Relaxed structures: Fm-3m YSb(100) on Fm-3m Cu(100)

4 cells of YSb(100) on 13 of Cu(100), with [01-1] along [015]; the film is strained by +3.9% and +3.9% in the plane and −1.0% along its normal. The learned potential PET-MAD placed the film on the substrate, for up to three pairs of terminations. DFT then relaxed up to 6 Å on each side of the interface, with the rest of the substrate held and the rest of the film rigid, and the same atoms of each slab alone.

The interface (91 Cu, 16 Sb and 16 Y atoms), relaxed in r2SCAN+rVV10:
123
Lattice="-7.5718 -5.0479 0 5.0479 -7.5718 0 0 0 35.84" pbc="T T F"
Cu -2.524 -10.097 6.837
Cu 0 -10.097 6.837
Cu -5.048 -7.573 6.837
Cu -2.524 -7.573 6.837
Cu 0 -7.573 6.837
Cu 2.524 -7.573 6.837
Cu -5.048 -5.049 6.837
Cu -2.524 -5.049 6.837
Cu 0 -5.049 6.837
Cu 2.524 -5.049 6.837
Cu -2.524 -2.525 6.837
Cu 0 -2.525 6.837
Cu 0 -0.001 6.837
Cu -1.263 -11.359 8.555
Cu -3.787 -8.835 8.555
Cu -1.263 -8.835 8.555
Cu 1.261 -8.835 8.555
Cu -6.31 -6.311 8.555
Cu -3.787 -6.311 8.555
Cu -1.263 -6.311 8.555
Cu 1.261 -6.311 8.555
Cu 3.785 -6.311 8.555
Cu -3.787 -3.787 8.555
Cu -1.263 -3.787 8.555
Cu 1.261 -3.787 8.555
Cu -1.263 -1.263 8.555
Cu -2.523 -10.095 10.333
Cu 0.001 -10.095 10.333
Cu -5.047 -7.571 10.333
Cu -2.523 -7.571 10.333
Cu 0.001 -7.571 10.333
Cu 2.525 -7.571 10.333
Cu -7.571 -5.047 10.333
Cu -5.047 -5.047 10.333
Cu -2.523 -5.047 10.333
Cu 0.001 -5.047 10.333
Cu 2.525 -5.047 10.333
Cu -2.523 -2.523 10.333
Cu 0.001 -2.523 10.333
Cu -1.262 -11.358 12.086
Cu -3.786 -8.834 12.086
Cu -1.262 -8.834 12.086
Cu 1.262 -8.834 12.086
Cu -6.31 -6.31 12.086
Cu -3.786 -6.31 12.086
Cu -1.262 -6.31 12.086
Cu 1.262 -6.31 12.086
Cu 3.786 -6.31 12.086
Cu -3.786 -3.786 12.086
Cu -1.262 -3.786 12.086
Cu 1.262 -3.786 12.086
Cu -1.262 -1.262 12.086
Cu -2.52 -5.053 13.844
Cu -2.539 -10.109 13.877
Cu -0.024 -10.082 13.852
Cu -5.059 -7.596 13.856
Cu -2.52 -7.597 13.861
Cu 0.021 -7.579 13.856
Cu 2.534 -7.551 13.874
Cu 5.031 -7.562 13.873
Cu -5.072 -5.056 13.858
Cu 2.538 -5.058 13.881
Cu 0.029 -5.042 13.863
Cu -2.528 -2.498 13.858
Cu 0.014 -2.505 13.855
Cu -3.827 -3.77 15.548
Cu -1.307 -11.358 15.636
Cu -3.807 -6.363 15.567
Cu -1.208 -6.334 15.572
Cu -1.239 -3.744 15.559
Cu -1.266 -1.221 15.641
Cu -3.789 -8.877 15.659
Cu -1.279 -8.837 15.664
Cu 1.27 -8.812 15.652
Cu -6.318 -6.302 15.659
Cu 1.304 -6.302 15.662
Cu 1.277 -3.795 15.68
Cu 3.782 -6.31 15.8
Cu -2.521 -5.054 17.101
Cu -0.023 -10.121 17.327
Cu -5.022 -7.584 17.398
Cu -2.474 -7.486 17.412
Cu 0.027 -7.54 17.407
Cu -4.948 -5.074 17.392
Cu -0.091 -4.976 17.42
Cu -2.589 -2.626 17.391
Cu -0.049 -2.49 17.367
Cu 2.549 -7.66 17.539
Cu -7.493 -5.031 17.533
Cu -2.535 -10.043 17.561
Cu 2.459 -5.069 17.584
Sb -3.307 -8.395 19.684
Sb 0.65 -5.92 19.698
Sb -5.791 -4.512 19.748
Y -2.589 -5.168 19.777
Sb -1.881 -1.962 19.753
Y -0.054 -8.997 19.91
Y 1.179 -2.69 19.922
Y 3.758 -6.449 19.999
Y -3.217 -8.329 22.85
Sb -2.578 -5.194 22.849
Sb -0.067 -8.981 22.912
Y 0.566 -5.836 22.853
Y -5.722 -4.575 22.86
Sb 1.2 -2.683 22.918
Y -1.958 -2.042 22.863
Sb 3.732 -6.448 22.961
Sb -3.216 -8.352 25.911
Sb 0.569 -5.829 25.911
Sb -5.74 -4.567 25.911
Sb -1.955 -2.043 25.911
Y -0.059 -8.985 25.977
Y 3.727 -6.461 25.977
Y -2.583 -5.199 25.977
Y 1.203 -2.675 25.977
Y -3.22 -8.355 28.873
Y 0.566 -5.831 28.873
Y -5.744 -4.569 28.873
Y -1.958 -2.045 28.873
Sb -0.062 -8.985 29.091
Sb 3.724 -6.461 29.091
Sb -2.586 -5.199 29.091
Sb 1.2 -2.675 29.091

The strained slab of Fm-3m YSb(100) alone (16 Sb and 16 Y atoms), relaxed in r2SCAN+rVV10:
32
Lattice="-7.5718 -5.0479 0 5.0479 -7.5718 0 0 0 22.4" pbc="T T F"
Sb -3.218 -8.348 6.505
Sb 0.568 -5.824 6.505
Sb -5.742 -4.562 6.505
Sb -1.956 -2.038 6.505
Y -0.063 -8.979 6.726
Y 3.723 -6.455 6.726
Y -2.587 -5.193 6.726
Y 1.199 -2.669 6.726
Y -3.218 -8.35 9.622
Y 0.567 -5.826 9.622
Y -5.742 -4.564 9.622
Y -1.957 -2.04 9.622
Sb -0.064 -8.98 9.706
Sb 3.722 -6.456 9.706
Sb -2.588 -5.194 9.706
Sb 1.198 -2.671 9.706
Sb -3.221 -8.351 12.7
Sb 0.565 -5.827 12.7
Sb -5.745 -4.565 12.7
Sb -1.959 -2.042 12.7
Y -0.063 -8.983 12.767
Y 3.722 -6.459 12.767
Y -2.587 -5.197 12.767
Y 1.198 -2.674 12.767
Y -3.225 -8.353 15.663
Y 0.561 -5.829 15.663
Y -5.749 -4.568 15.663
Y -1.963 -2.043 15.663
Sb -0.067 -8.984 15.881
Sb 3.719 -6.46 15.881
Sb -2.591 -5.198 15.881
Sb 1.195 -2.674 15.881
